Relaxed surfaces of PrInTe2 (R-3m)

Miller indices refer to the conventional cell with roughly a = 4.6 Å, c = 24.3 Å. A slab's termination, or an adsorbate's site, needn't be the most stable one. Unless it was free, the lattice is the bulk crystal's, which may come from another functional.

A (10-14) slab (3 In, 3 Pr and 6 Te atoms), relaxed in r2SCAN:
12
Lattice="4.556 0 0 0 9.642 0 0 0 22.3602" pbc="T T F"
In 2.278 2.689 7.77
Te 0 5.184 7.777
Te 0 9.574 7.996
Pr 2.278 7.331 8.174
Te 2.278 2.292 11.083
Pr 0 0 11.18
In 0 4.821 11.18
Te 2.278 7.35 11.277
Pr 2.278 2.311 14.186
Te 0 0.068 14.364
Te 0 4.458 14.583
In 2.278 6.953 14.59

A (10-14) slab with O added as an adsorbate (6 In, 1 O, 6 Pr and 12 Te atoms), relaxed in r2SCAN with the first 14 atoms held:
25
Lattice="9.1121 0 0 0 9.642 0 0 0 22.3602" pbc="T T F"
In 2.278 2.689 6.52
In 6.834 2.689 6.52
Te 0 5.184 6.527
Te 4.556 5.184 6.527
Te 0 9.574 6.746
Te 4.556 9.574 6.746
Pr 2.278 7.331 6.924
Pr 6.834 7.331 6.924
Pr 0 0 9.93
Pr 4.556 0 9.93
In 0 4.821 9.93
In 4.556 4.821 9.93
Te 2.278 7.35 10.027
Te 6.834 7.35 10.027
Te 2.39 2.285 9.504
Te 6.762 2.263 9.764
O 0.157 1.335 11.944
Pr 1.952 2.442 12.54
Pr 7.229 1.762 12.909
Te 4.19 0.292 13.099
Te 5.114 4.295 13.342
In 2.462 7.197 13.34
In 7.342 5.864 13.544
Te 8.474 8.35 13.475
Te 9.105 3.905 14.53

A (10-14) slab (6 In, 6 Pr and 12 Te atoms), relaxed in r2SCAN with the first 14 atoms held:
24
Lattice="9.1121 0 0 0 9.642 0 0 0 22.3602" pbc="T T F"
In 2.278 2.689 6.52
In 6.834 2.689 6.52
Te 0 5.184 6.527
Te 4.556 5.184 6.527
Te 0 9.574 6.746
Te 4.556 9.574 6.746
Pr 2.278 7.331 6.924
Pr 6.834 7.331 6.924
Pr 0 0 9.93
Pr 4.556 0 9.93
In 0 4.821 9.93
In 4.556 4.821 9.93
Te 2.278 7.35 10.027
Te 6.834 7.35 10.027
Te 2.281 2.29 9.825
Te 6.833 2.289 9.826
Pr 2.277 2.326 12.926
Pr 6.839 2.323 12.927
Te 0.004 0.081 13.109
Te 4.554 0.087 13.113
Te 0.002 4.472 13.311
Te 4.56 4.468 13.312
In 2.274 6.983 13.338
In 6.823 6.954 13.338
